Relaxed structures from a DFT study of O2 adsorbed on Al/Rh-terminated RhAl(110)

They can include metastable forms and reference structures, such as a clean host or a free molecule. Learned potentials proposed many of the starting structures, and made any amorphous part.

A slab (Al32O2Rh32), relaxed in rev-vdW-DF2 with the first 32 atoms held:
66
Lattice="10.3569 0 0 -3.4523 9.7646 0 0 0 22.5" pbc="T T F"
Rh 0.863 1.221 6
Al 3.452 1.221 6
Rh 6.042 1.221 6
Al 8.631 1.221 6
Al 0 3.662 6
Rh 2.589 3.662 6
Al 5.178 3.662 6
Rh 7.768 3.662 6
Rh -0.863 6.103 6
Al 1.726 6.103 6
Rh 4.315 6.103 6
Al 6.905 6.103 6
Al -1.726 8.544 6
Rh 0.863 8.544 6
Al 3.452 8.544 6
Rh 6.042 8.544 6
Al 0 0 8.114
Rh 2.589 0 8.114
Al 5.178 0 8.114
Rh 7.768 0 8.114
Rh -0.863 2.441 8.114
Al 1.726 2.441 8.114
Rh 4.315 2.441 8.114
Al 6.905 2.441 8.114
Al -1.726 4.882 8.114
Rh 0.863 4.882 8.114
Al 3.452 4.882 8.114
Rh 6.042 4.882 8.114
Rh -2.589 7.324 8.114
Al 0 7.324 8.114
Rh 2.589 7.324 8.114
Al 5.179 7.324 8.114
Rh 0.858 1.212 10.18
Al 3.464 1.212 10.237
Rh 6.054 1.216 10.181
Al 0.006 3.657 10.233
Rh 2.595 3.669 10.18
Al 5.18 3.658 10.221
Rh 7.783 3.673 10.232
Rh -0.868 6.085 10.232
Rh 4.299 6.114 10.179
Al 6.891 6.112 10.242
Al -1.722 8.544 10.221
Rh 0.871 8.534 10.181
Al 3.449 8.547 10.245
Rh 6.025 8.556 10.179
Al 8.638 1.233 10.265
Al 1.717 6.092 10.265
Rh 4.353 2.434 12.238
Rh 5.963 4.882 12.219
Rh -2.615 7.397 12.218
Rh -0.844 9.732 12.239
Rh 7.768 0.011 12.259
Rh -0.736 2.461 12.298
Rh 0.887 4.756 12.297
Rh 2.579 7.32 12.26
Al 5.177 0.002 12.43
Al 1.839 2.361 12.382
Al 6.937 2.446 12.415
Al 0.007 7.292 12.415
Al 5.169 7.33 12.403
Al 0.001 0.039 12.453
Al 3.415 4.868 12.453
Al 8.456 5.006 12.572
O -0.386 3.935 13.892
O -1.539 4.75 14.312

A slab (Al32O2Rh32), relaxed in rev-vdW-DF2 with the first 32 atoms held:
66
Lattice="10.3569 0 0 -3.4523 9.7646 0 0 0 22.5" pbc="T T F"
Rh 0.863 1.221 6
Al 3.452 1.221 6
Rh 6.042 1.221 6
Al 8.631 1.221 6
Al 0 3.662 6
Rh 2.589 3.662 6
Al 5.178 3.662 6
Rh 7.768 3.662 6
Rh -0.863 6.103 6
Al 1.726 6.103 6
Rh 4.315 6.103 6
Al 6.905 6.103 6
Al -1.726 8.544 6
Rh 0.863 8.544 6
Al 3.452 8.544 6
Rh 6.042 8.544 6
Al 0 0 8.114
Rh 2.589 0 8.114
Al 5.178 0 8.114
Rh 7.768 0 8.114
Rh -0.863 2.441 8.114
Al 1.726 2.441 8.114
Rh 4.315 2.441 8.114
Al 6.905 2.441 8.114
Al -1.726 4.882 8.114
Rh 0.863 4.882 8.114
Al 3.452 4.882 8.114
Rh 6.042 4.882 8.114
Rh -2.589 7.324 8.114
Al 0 7.324 8.114
Rh 2.589 7.324 8.114
Al 5.179 7.324 8.114
Rh 0.866 1.203 10.189
Rh 6.057 1.237 10.215
Al -0.003 3.651 10.21
Rh 2.589 3.662 10.186
Al 5.182 3.672 10.21
Rh -0.878 6.087 10.215
Rh 4.313 6.121 10.19
Al -1.719 8.541 10.221
Rh 0.863 8.544 10.178
Al 3.446 8.547 10.221
Rh 6.042 8.544 10.167
Al 3.473 1.23 10.26
Al 8.651 1.218 10.257
Rh 7.768 3.662 10.27
Al 1.706 6.093 10.26
Al 6.884 6.106 10.257
Rh 2.553 7.347 12.249
Rh -2.606 7.396 12.236
Rh -0.827 9.742 12.249
Rh 4.333 9.692 12.236
Rh -0.699 2.441 12.286
Rh 4.315 2.579 12.274
Rh 0.864 4.744 12.274
Rh 5.878 4.883 12.286
Al 0.007 0.024 12.428
Al 5.186 0.026 12.412
Al 1.85 2.37 12.411
Al 3.328 4.953 12.412
Al -0.008 7.297 12.412
Al 5.171 7.299 12.428
Al 7.108 2.268 12.495
Al 8.426 5.054 12.494
O 6.006 3.158 13.525
O -0.829 4.166 13.525

A slab (Al32O2Rh32), relaxed in rev-vdW-DF2 with the first 32 atoms held:
66
Lattice="10.3569 0 0 -3.4523 9.7646 0 0 0 22.5" pbc="T T F"
Rh 0.863 1.221 6
Al 3.452 1.221 6
Rh 6.042 1.221 6
Al 8.631 1.221 6
Al 0 3.662 6
Rh 2.589 3.662 6
Al 5.178 3.662 6
Rh 7.768 3.662 6
Rh -0.863 6.103 6
Al 1.726 6.103 6
Rh 4.315 6.103 6
Al 6.905 6.103 6
Al -1.726 8.544 6
Rh 0.863 8.544 6
Al 3.452 8.544 6
Rh 6.042 8.544 6
Al 0 0 8.114
Rh 2.589 0 8.114
Al 5.178 0 8.114
Rh 7.768 0 8.114
Rh -0.863 2.441 8.114
Al 1.726 2.441 8.114
Rh 4.315 2.441 8.114
Al 6.905 2.441 8.114
Al -1.726 4.882 8.114
Rh 0.863 4.882 8.114
Al 3.452 4.882 8.114
Rh 6.042 4.882 8.114
Rh -2.589 7.324 8.114
Al 0 7.324 8.114
Rh 2.589 7.324 8.114
Al 5.179 7.324 8.114
Rh 0.845 1.219 10.187
Rh 6.027 1.221 10.195
Al 8.605 1.189 10.205
Al 0 3.662 10.223
Rh 2.582 3.661 10.197
Rh 7.775 3.662 10.196
Rh -0.845 6.105 10.187
Al 1.752 6.134 10.206
Rh 4.329 6.103 10.195
Al 3.452 8.544 10.24
Rh 6.044 8.527 10.194
Rh 0.86 8.561 10.194
Al 3.429 1.234 10.252
Al 5.178 3.662 10.255
Al 6.928 6.09 10.252
Al -1.726 8.544 10.257
Rh 9.513 2.357 12.175
Rh 0.844 4.968 12.177
Rh 2.605 7.335 12.241
Rh 4.3 9.753 12.241
Rh 2.571 0.038 12.268
Rh 4.265 2.453 12.267
Rh 6.092 4.871 12.267
Rh -2.572 7.286 12.268
Al 5.163 0.01 12.428
Al 6.868 2.439 12.394
Al 3.489 4.884 12.394
Al 5.193 7.314 12.428
Al -0.013 7.36 12.418
Al -3.439 9.729 12.418
Al 1.693 2.488 12.729
Al -1.694 4.837 12.73
O -0.781 3.578 13.963
O 0.779 3.743 13.964

A slab (Al32O2Rh32), relaxed in rev-vdW-DF2 with the first 32 atoms held:
66
Lattice="10.3569 0 0 -3.4523 9.7646 0 0 0 22.5" pbc="T T F"
Rh 0.863 1.221 6
Al 3.452 1.221 6
Rh 6.042 1.221 6
Al 8.631 1.221 6
Al 0 3.662 6
Rh 2.589 3.662 6
Al 5.178 3.662 6
Rh 7.768 3.662 6
Rh -0.863 6.103 6
Al 1.726 6.103 6
Rh 4.315 6.103 6
Al 6.905 6.103 6
Al -1.726 8.544 6
Rh 0.863 8.544 6
Al 3.452 8.544 6
Rh 6.042 8.544 6
Al 0 0 8.114
Rh 2.589 0 8.114
Al 5.178 0 8.114
Rh 7.768 0 8.114
Rh -0.863 2.441 8.114
Al 1.726 2.441 8.114
Rh 4.315 2.441 8.114
Al 6.905 2.441 8.114
Al -1.726 4.882 8.114
Rh 0.863 4.882 8.114
Al 3.452 4.882 8.114
Rh 6.042 4.882 8.114
Rh -2.589 7.324 8.114
Al 0 7.324 8.114
Rh 2.589 7.324 8.114
Al 5.179 7.324 8.114
Rh 0.863 1.24 10.225
Al 3.441 1.228 10.237
Rh 6.059 1.207 10.168
Al 8.64 1.229 10.238
Rh 2.571 3.656 10.225
Al 5.158 3.661 10.235
Rh 7.75 3.672 10.182
Rh -0.878 6.116 10.182
Al 1.722 6.091 10.238
Rh 4.306 6.097 10.195
Al 6.889 6.114 10.233
Rh 0.882 8.532 10.168
Al 3.465 8.535 10.237
Al -1.732 8.564 10.235
Rh 6.044 8.555 10.195
Al -0.009 3.668 10.253
Rh 4.418 2.351 12.222
Rh 9.365 2.523 12.234
Rh 6.006 4.892 12.243
Rh 0.742 4.976 12.234
Rh 2.604 7.304 12.236
Rh 7.747 7.354 12.243
Rh -0.744 9.699 12.221
Rh 4.339 9.757 12.236
Al 6.9 2.454 12.416
Al 8.57 4.925 12.408
Al -0.013 7.323 12.416
Al 5.177 7.325 12.434
Al 1.792 9.718 12.425
Al 0.055 0.013 12.513
Al 3.458 4.826 12.514
Al 1.783 2.4 12.693
O 0.489 1.455 13.502
O 2.243 3.936 13.502
